Relaxed structures from a DFT study of Ir on Mo's site at the 1/2⟨111⟩ screw dislocation in Mo (Im-3m)

They can include metastable forms and reference structures, such as a clean host or a free molecule. Learned potentials proposed many of the starting structures, and made any amorphous part.

The defect in the perfect supercell (IrMo215), relaxed in PBEsol with the first 36 atoms held:
216
Lattice="20.444 0 -0.9035 11.4997 19.9182 0 0 0 8.1315" pbc="T T T"
Mo 7.667 8.853 0
Mo 11.5 11.066 0
Mo 23 13.279 0
Mo 19.166 15.492 0
Mo 10.222 8.853 0.904
Mo 6.389 11.066 0.904
Mo 17.889 13.279 0.904
Mo 21.722 15.492 0.904
Mo 8.944 6.639 1.807
Mo 8.944 11.066 1.807
Mo 20.444 13.279 1.807
Mo 20.444 17.705 1.807
Mo 7.667 8.853 2.711
Mo 11.5 11.066 2.711
Mo 23 13.279 2.711
Mo 19.166 15.492 2.711
Mo 10.222 8.853 3.614
Mo 6.389 11.066 3.614
Mo 17.889 13.279 3.614
Mo 21.722 15.492 3.614
Mo 8.944 6.639 4.518
Mo 8.944 11.066 4.518
Mo 20.444 13.279 4.518
Mo 20.444 17.705 4.518
Mo 7.667 8.853 5.421
Mo 11.5 11.066 5.421
Mo 23 13.279 5.421
Mo 19.166 15.492 5.421
Mo 10.222 8.853 6.325
Mo 6.389 11.066 6.325
Mo 17.889 13.279 6.325
Mo 21.722 15.492 6.325
Mo 8.944 6.639 7.228
Mo 8.944 11.066 7.228
Mo 20.444 13.279 7.228
Mo 20.444 17.705 7.228
Mo 7.665 0 0.001
Mo 15.336 0.002 0
Mo 3.831 2.213 0.001
Mo 11.499 2.213 0
Ir 19.166 2.213 0
Mo 7.666 4.426 0.001
Mo 15.336 4.425 0
Mo 3.832 6.638 0
Mo 11.499 6.639 0
Mo 19.168 6.635 0
Mo 15.332 8.854 0
Mo 23.001 8.855 -0.001
Mo 19.166 11.065 0
Mo 7.667 13.28 0.001
Mo 15.333 13.278 0
Mo 11.498 15.494 0
Mo 26.831 15.49 0.001
Mo 15.331 17.707 0
Mo 23 17.706 0.001
Mo 30.665 17.71 0.001
Mo 2.553 0.001 0.904
Mo 10.223 0 0.903
Mo 6.389 2.213 0.904
Mo 14.058 2.213 0.903
Mo 2.553 4.425 0.903
Mo 10.223 4.426 0.903
Mo 17.87 4.458 0.915
Mo 6.389 6.639 0.903
Mo 14.057 6.638 0.904
Mo 21.72 6.638 0.902
Mo 17.89 8.851 0.904
Mo 14.056 11.067 0.904
Mo 21.721 11.065 0.903
Mo 10.222 13.279 0.904
Mo 25.556 13.28 0.904
Mo 14.056 15.491 0.904
Mo 17.889 17.705 0.903
Mo 25.557 17.707 0.904
Mo 29.37 19.889 0.915
Mo 5.109 0.001 1.807
Mo 12.779 0.001 1.807
Mo 20.424 0.035 1.783
Mo 1.312 2.213 1.817
Mo 8.946 2.213 1.808
Mo 16.647 2.214 1.785
Mo 5.109 4.426 1.807
Mo 12.779 4.426 1.808
Mo 20.424 4.391 1.782
Mo 16.604 6.651 1.813
Mo 5.111 8.852 1.807
Mo 12.777 8.854 1.808
Mo 20.445 8.851 1.806
Mo 16.611 11.065 1.808
Mo 24.277 11.066 1.808
Mo 12.777 13.279 1.807
Mo 8.945 15.494 1.808
Mo 16.61 15.493 1.807
Mo 24.277 15.492 1.808
Mo 12.776 17.706 1.806
Mo 28.103 17.694 1.814
Mo 7.667 0 2.711
Mo 15.335 0.002 2.711
Mo 3.845 2.213 2.717
Mo 11.501 2.213 2.71
Mo 19.162 2.211 2.735
Mo 7.667 4.426 2.711
Mo 15.335 4.424 2.711
Mo 22.997 4.426 2.709
Mo 3.832 6.638 2.709
Mo 11.501 6.639 2.711
Mo 19.167 6.638 2.71
Mo 15.334 8.849 2.713
Mo 22.999 8.852 2.71
Mo 19.166 11.065 2.71
Mo 7.666 13.279 2.712
Mo 15.333 13.28 2.711
Mo 11.499 15.494 2.711
Mo 26.835 15.496 2.713
Mo 15.332 17.706 2.71
Mo 23.001 17.705 2.711
Mo 2.553 0 3.612
Mo 10.223 0 3.614
Mo 17.89 0.003 3.616
Mo 6.387 2.213 3.615
Mo 14.069 2.213 3.607
Mo 21.72 2.213 3.614
Mo 10.222 4.427 3.614
Mo 17.89 4.425 3.614
Mo 6.389 6.639 3.614
Mo 14.056 6.64 3.616
Mo 21.714 6.625 3.605
Mo 17.889 8.853 3.615
Mo 14.056 11.065 3.615
Mo 21.721 11.066 3.613
Mo 10.221 13.28 3.614
Mo 25.556 13.28 3.614
Mo 14.054 15.493 3.613
Mo 10.222 17.708 3.614
Mo 17.888 17.706 3.614
Mo 25.555 17.706 3.616
Mo 5.111 0.001 4.519
Mo 12.778 0.001 4.517
Mo 20.442 0.002 4.518
Mo 8.944 2.213 4.518
Mo 16.613 2.213 4.518
Mo 5.111 4.426 4.519
Mo 12.778 4.426 4.517
Mo 20.443 4.424 4.516
Mo 16.62 6.625 4.527
Mo 5.111 8.852 4.516
Mo 12.777 8.852 4.519
Mo 20.444 8.853 4.516
Mo 16.611 11.066 4.519
Mo 24.277 11.065 4.518
Mo 12.778 13.279 4.517
Mo 8.944 15.492 4.52
Mo 16.611 15.493 4.517
Mo 24.278 15.493 4.519
Mo 12.769 17.72 4.509
Mo 28.118 17.72 4.528
Mo 7.666 0 5.421
Mo 15.336 0.001 5.423
Mo 3.819 2.213 5.428
Mo 11.502 2.214 5.42
Mo 19.171 2.216 5.397
Mo 7.666 4.426 5.421
Mo 15.335 4.427 5.423
Mo 3.834 6.639 5.419
Mo 11.5 6.639 5.421
Mo 19.166 6.637 5.422
Mo 22.998 8.849 5.418
Mo 15.334 8.852 5.422
Mo 19.168 11.064 5.421
Mo 7.667 13.279 5.422
Mo 15.332 13.28 5.42
Mo 11.5 15.492 5.42
Mo 26.833 15.493 5.422
Mo 15.333 17.705 5.42
Mo 23 17.706 5.421
Mo 2.553 0.002 6.324
Mo 10.221 0.001 6.324
Mo 6.387 2.213 6.325
Mo 14.043 2.213 6.319
Mo 21.686 2.213 6.347
Mo 2.554 4.424 6.325
Mo 10.221 4.426 6.324
Mo 17.909 4.392 6.349
Mo 6.387 6.64 6.325
Mo 14.056 6.639 6.325
Mo 21.729 6.651 6.318
Mo 17.889 8.851 6.325
Mo 14.055 11.065 6.324
Mo 21.723 11.066 6.323
Mo 10.223 13.28 6.325
Mo 25.555 13.278 6.324
Mo 14.054 15.496 6.322
Mo 10.222 17.707 6.326
Mo 17.887 17.705 6.325
Mo 25.557 17.707 6.326
Mo 17.909 0.035 6.35
Mo 5.11 0.001 7.228
Mo 12.78 0.001 7.228
Mo 8.943 2.213 7.228
Mo 16.577 2.214 7.218
Mo 5.11 4.426 7.228
Mo 12.78 4.426 7.229
Mo 20.462 4.456 7.217
Mo 16.613 6.639 7.23
Mo 5.112 8.853 7.227
Mo 12.778 8.852 7.229
Mo 20.444 8.851 7.228
Mo 16.611 11.066 7.228
Mo 24.277 11.065 7.228
Mo 12.778 13.28 7.228
Mo 8.944 15.494 7.229
Mo 16.611 15.491 7.228
Mo 24.278 15.493 7.229
Mo 12.784 17.694 7.223
Mo 28.113 17.707 7.23
Mo 11.519 19.887 8.12
